Relaxed crystal structures

Cs5Cd2Tl11 (Amm2), relaxed in r2SCAN+rVV10:
{"group": "Amm2", "cell": {"a": 5.649, "b": 18.04, "c": 13.182}, "sites": [["Cd", "4c", 0.2498, 0, 0], ["Tl", "2a", 0, 0, 0.7769], ["Tl", "4d", 0, 0.1551, 0.9325], ["Tl", "4d", 0, 0.1007, 0.1779], ["Tl", "2b", 0.5, 0, 0.2202], ["Tl", "4e", 0.5, 0.1566, 0.0702], ["Tl", "4e", 0.5, 0.0966, 0.8253], ["Tl", "2a", 0, 0, 0.3682], ["Cs", "4d", 0, 0.3111, 0.1396], ["Cs", "4e", 0.5, 0.1901, 0.3574], ["Cs", "2b", 0.5, 0, 0.5666]]}

Rb5Cd2Tl11 (Amm2), relaxed in r2SCAN+rVV10:
{"group": "Amm2", "cell": {"a": 5.63, "b": 17.524, "c": 12.862}, "sites": [["Cd", "4c", 0.2495, 0, 0], ["Tl", "2a", 0, 0, 0.7691], ["Tl", "4d", 0, 0.1598, 0.9295], ["Tl", "4d", 0, 0.1037, 0.1826], ["Tl", "2b", 0.5, 0, 0.2264], ["Tl", "4e", 0.5, 0.1617, 0.0705], ["Tl", "4e", 0.5, 0.0991, 0.8201], ["Tl", "2a", 0, 0, 0.3784], ["Rb", "4d", 0, 0.3111, 0.1391], ["Rb", "4e", 0.5, 0.1916, 0.3541], ["Rb", "2b", 0.5, 0, 0.5669]]}

Cs3CdTl5 (Cmcm), relaxed in r2SCAN+rVV10:
{"group": "Cmcm", "cell": {"a": 17.841, "b": 14.252, "c": 5.72}, "sites": [["Cd", "4a", 0, 0, 0], ["Tl", "4c", 0, 0.2035, 0.25], ["Tl", "8g", 0.1614, 0.0637, 0.25], ["Tl", "8g", 0.0972, 0.8416, 0.25], ["Cs", "8g", 0.1944, 0.3394, 0.25], ["Cs", "4c", 0, 0.6157, 0.25]]}

Cs5Cd2Tl10 (Amm2), relaxed in r2SCAN+rVV10:
{"group": "Amm2", "cell": {"a": 5.68, "b": 18.577, "c": 12.359}, "sites": [["Cd", "4c", 0.2486, 0, 0], ["Tl", "2a", 0, 0, 0.762], ["Tl", "4d", 0, 0.1476, 0.9294], ["Tl", "4d", 0, 0.0919, 0.2017], ["Tl", "2b", 0.5, 0, 0.2315], ["Tl", "4e", 0.5, 0.1475, 0.0703], ["Tl", "4e", 0.5, 0.0925, 0.8078], ["Cs", "4d", 0, 0.3008, 0.1352], ["Cs", "4e", 0.5, 0.2011, 0.3599], ["Cs", "2b", 0.5, 0, 0.5355]]}

Cs5Cd3Tl10 (Amm2), relaxed in r2SCAN+rVV10:
{"group": "Amm2", "cell": {"a": 5.539, "b": 17.875, "c": 13.558}, "sites": [["Cd", "4c", 0.25, 0, 0], ["Tl", "2a", 0, 0, 0.7807], ["Tl", "4d", 0, 0.1581, 0.9326], ["Tl", "4d", 0, 0.0991, 0.1758], ["Tl", "2b", 0.5, 0, 0.2199], ["Tl", "4e", 0.5, 0.1597, 0.069], ["Tl", "4e", 0.5, 0.0979, 0.8252], ["Cd", "2a", 0, 0, 0.3662], ["Cs", "4d", 0, 0.3112, 0.1434], ["Cs", "4e", 0.5, 0.1854, 0.3577], ["Cs", "2b", 0.5, 0, 0.5714]]}

K3CdTl12 (Fm-3), relaxed in r2SCAN+rVV10:
{"group": "Fm-3", "cell": {"a": 12.666}, "sites": [["Cd", "4a", 0, 0, 0], ["K", "4b", 0.5, 0.5, 0.5], ["K", "8c", 0.25, 0.25, 0.25], ["Tl", "48h", 0, 0.2199, 0.1285]]}

K3CdTl5 (Cmcm), relaxed in r2SCAN+rVV10:
{"group": "Cmcm", "cell": {"a": 16.85, "b": 13.564, "c": 5.576}, "sites": [["Cd", "4a", 0, 0, 0], ["Tl", "4c", 0, 0.2178, 0.25], ["Tl", "8g", 0.1729, 0.0672, 0.25], ["Tl", "8g", 0.103, 0.8297, 0.25], ["K", "8g", 0.1911, 0.3419, 0.25], ["K", "4c", 0, 0.6099, 0.25]]}

Cs5Cd2Tl11 (Cm), relaxed in r2SCAN+rVV10:
{"group": "Cm", "cell": {"a": 13.436, "b": 17.911, "c": 5.687, "beta": 90.55}, "sites": [["Cd", "2a", 0, 0, 0.25], ["Tl", "2a", 0.0026, 0, 0.7504], ["Tl", "2a", 0.7814, 0, -0.0058], ["Tl", "4b", 0.934, 0.1589, 0], ["Tl", "4b", 0.1805, 0.1, 0.0051], ["Tl", "2a", 0.2221, 0, 0.4972], ["Tl", "4b", 0.0701, 0.159, 0.4954], ["Tl", "4b", 0.8256, 0.0988, 0.4918], ["Cd", "2a", 0.3698, 0, -0.0227], ["Cs", "4b", 0.1423, 0.312, -0.0092], ["Cs", "4b", 0.3589, 0.1865, 0.5047], ["Cs", "2a", 0.5702, 0, 0.4849]]}

Cs5Cd2Tl10 (C2/m), relaxed in r2SCAN+rVV10:
{"group": "C2/m", "cell": {"a": 12.26, "b": 18.742, "c": 5.649, "beta": 95.09}, "sites": [["Cd", "2a", 0, 0, 0], ["Cd", "2c", 0, 0, 0.5], ["Tl", "4i", 0.2419, 0, 0.3039], ["Tl", "8j", 0.072, 0.1462, 0.2587], ["Tl", "8j", 0.7999, 0.0913, 0.2171], ["Cs", "8j", 0.3635, 0.2014, 0.2693], ["Cs", "2b", 0, 0.5, 0]]}

Cs5Cd2Tl10 (C2/m), relaxed in r2SCAN:
{"group": "C2/m", "cell": {"a": 12.351, "b": 18.983, "c": 5.802, "beta": 95.05}, "sites": [["Cd", "2a", 0, 0, 0], ["Cd", "2c", 0, 0, 0.5], ["Tl", "4i", 0.2374, 0, 0.3007], ["Tl", "8j", 0.0693, 0.1443, 0.2586], ["Tl", "8j", 0.801, 0.0897, 0.2178], ["Cs", "8j", 0.3601, 0.2028, 0.2697], ["Cs", "2b", 0, 0.5, 0]]}

Cs5Cd2Tl10 (C2/m), relaxed in PBEsol:
{"group": "C2/m", "cell": {"a": 12.222, "b": 18.676, "c": 5.7, "beta": 94.93}, "sites": [["Cd", "2a", 0, 0, 0], ["Cd", "2c", 0, 0, 0.5], ["Tl", "4i", 0.2386, 0, 0.2996], ["Tl", "8j", 0.0701, 0.1457, 0.2589], ["Tl", "8j", 0.8008, 0.0905, 0.2177], ["Cs", "8j", 0.3601, 0.2026, 0.2693], ["Cs", "2b", 0, 0.5, 0]]}
